Relaxed structures: amorphous La72Hf28 oxide

A learned potential made each cell by melting and quenching, and DFT then relaxed it at 0 K.

A cell of the glass, with its volume free (Hf11La28O64), relaxed in r2SCAN+rVV10:
103
Lattice="11.7232 0 0 0 11.7232 0 0 0 11.7232" pbc="T T T"
O 10.528 2.968 0.045
O 0.965 0.214 0.115
O 1.917 5.115 0.196
La 9.349 7.109 0.327
La 2.964 9.612 0.432
O 8.517 9.479 0.583
O 6.959 7.136 0.692
Hf 4.324 2.251 0.786
La 11.012 10.508 0.864
O 3.826 0.236 0.984
O 4.52 4.435 1.094
O 5.167 9.198 1.126
O 9.158 4.967 1.357
O 2.417 2.734 1.539
O 8.557 2.259 1.739
Hf 10.33 3.35 2.001
La 6.978 4.004 2.054
Hf 2.447 4.767 2.18
O 1.415 10.059 2.153
O 7.431 11.238 2.207
La 5.294 7.111 2.337
O 5.455 2.07 2.444
O 2.82 6.797 2.434
O 9.79 7.894 2.47
La 1.723 0.716 2.559
O 0.395 4.586 2.64
Hf 8.4 9.417 2.63
O 11.303 1.737 2.73
La 5.243 11.13 2.91
O 7.061 5.857 3.294
O 9.762 10.604 3.42
La 8.476 1.049 3.809
La 1.999 8.537 3.785
O 7.019 8.548 3.755
La 10.651 6.218 3.938
O 9.76 3.777 4.031
O 3.362 4.212 3.96
O 3.628 0.751 4.119
O 7.207 3.162 4.239
O 4.064 9.586 4.572
La 5.042 2.456 4.718
O 6.401 0.315 4.788
O 5.04 6.742 4.785
O 11.663 8.138 4.809
O 0.994 0.364 4.863
La 0.041 2.601 5.054
Hf 7.093 6.748 5.06
O 8.999 6.066 5.54
La 11.036 10.607 5.511
O 10.082 0.982 5.554
Hf 8.434 3.964 5.737
O 2.672 7.433 5.766
La 3.13 5.185 6.127
Hf 4.547 8.232 6.058
O 0.618 5.8 6.167
O 1.437 9.713 6.241
La 2.868 11.486 6.153
O 6.703 5.066 6.3
O 2.011 2.967 6.417
O 6.613 8.205 6.502
O 7.804 2.335 6.739
O 10.283 3.47 6.668
Hf 0.817 7.802 6.726
La 6.575 10.897 6.789
O 4.336 9.746 7.496
O 8.563 10.868 7.647
O 4.401 6.943 7.748
O 5.465 0.915 7.801
La 9.717 1.323 7.941
O 10.862 7.722 7.852
O 11.21 11.053 7.866
O 4.088 3.862 8.032
La 10.828 5.258 7.973
O 2.703 0.8 8.308
Hf 2.325 2.818 8.357
La 6.383 3.064 8.37
O 8.556 4.819 8.401
La 6.867 6.635 8.484
O 1.829 7.781 8.503
Hf 3.674 8.429 9.042
O 0.434 2.085 9.067
La 9.747 9.496 9.109
O 1.579 4.606 9.174
La 0.913 11.527 9.532
O 8.28 2.091 9.707
La 4.592 0.328 9.825
O 5.493 8.099 9.885
O 6.264 4.885 10.013
O 8.147 7.997 10.017
O 3.041 10.199 9.978
O 10.549 5.64 10.406
O 3.331 2.578 10.511
La 4.002 5.093 10.461
La 0.911 6.761 10.466
O 6.513 10.767 10.56
O 10.057 11.334 10.589
La 8.752 4.122 10.654
O 3.123 7.537 10.858
La 0.967 3.021 11.246
O 11.396 8.676 11.243
O 5.893 1.876 11.269
Hf 6.666 8.861 11.299
La 7.961 0.57 11.573

A cell of the glass, with its volume free (Hf11La28O64), relaxed in r2SCAN+rVV10:
103
Lattice="11.8099 0 0 0 11.8099 0 0 0 11.8099" pbc="T T T"
La 3.232 1.63 0.049
La 0.799 6.278 0.148
La 6.105 4.185 0.175
O 8.543 3.911 0.683
O 11.717 10.341 0.722
O 10.425 7.731 0.789
La 8.485 6.598 1.312
O 2.135 8.118 1.254
La 7.057 0.232 1.394
Hf 1.889 10.256 1.367
O 5.118 1.396 1.642
O 2.809 3.385 1.63
O 10.884 1.632 1.794
La 4.856 8.279 1.811
O 2.176 0.427 1.896
O 11.271 4.534 1.868
Hf 10.75 9.192 2.106
Hf 9.652 3.191 2.189
O 5.908 5.306 2.158
O 5.9 10.275 2.405
O 9.205 10.286 2.664
O 7.166 7.661 2.898
O 3.217 9.877 2.932
O 8.336 1.831 2.978
La 1.134 2.514 2.996
O 0.584 9.739 3.092
O 8.983 5.106 3.152
La 3.884 4.616 3.266
La 4.208 0.085 3.436
O 10.887 7.429 3.488
La 1.791 7.687 3.549
Hf 11.015 5.37 3.723
O 3.99 7.054 3.68
La 10.268 0.397 3.924
O 1.264 5.309 3.853
O 10.668 3.281 4.183
La 7.347 9.589 4.166
La 6.995 5.569 4.297
O 0.555 0.781 4.391
O 5.676 3.519 4.61
O 6.336 11.626 4.739
O 2.882 2.976 4.817
La 7.292 1.909 5.173
La 1.279 10.633 5.319
O 10.665 10.302 5.353
O 3.967 5.26 5.813
O 10.93 5.412 5.793
O 1.74 8.288 5.815
O 3.342 11.626 5.841
O 8.217 4.022 5.924
La 10.189 7.956 5.932
O 7.842 6.972 6.014
O 5.71 8.937 5.952
O 9.535 1.471 6.09
Hf 4.401 3.278 6.267
La 1.549 4.776 6.267
Hf 10.165 3.429 6.374
La 3.94 7.455 6.416
O 8.381 9.646 6.567
O 5.498 1.624 6.753
La 5.214 11.085 6.96
O 0.183 3.004 7.149
Hf 7.1 8.361 7.366
La 9.991 11.191 7.485
O 0.67 11.079 7.614
O 2.889 3.289 7.717
O 5.545 4.014 7.829
La 7.54 5.114 7.899
O 2.304 6.366 7.882
O 10.929 8.466 7.888
La 2.127 0.986 8.058
O 9.69 4.078 8.332
O 5.656 6.957 8.27
O 7.684 0.108 8.514
La 1.397 8.626 8.465
O 3.636 9.462 8.487
O 8.192 7.361 8.733
O 4.161 0.271 9.047
O 6.386 9.518 8.982
La 6.074 1.829 9.131
La 3.842 5.081 9.287
La 0.324 3.649 9.486
O 9.845 10.475 9.737
O 7.407 3.567 9.891
La 10.052 7.991 10.109
O 1.218 1.504 10.176
Hf 6.479 7.516 10.222
Hf 4.472 10.277 10.182
Hf 7.832 10.727 10.163
O 0.584 7.874 10.385
O 4.628 3.021 10.615
Hf 9.205 4.175 10.551
O 1.905 4.824 10.602
O 10.736 5.489 10.597
O 10.416 2.635 10.707
O 5.242 6.022 10.925
O 6.028 11.49 10.939
O 7.878 6.036 10.969
O 7.882 8.823 11.126
O 5.091 8.654 11.242
La 10.918 0.462 11.352
O 3.028 10.702 11.526
O 8.611 0.207 11.556
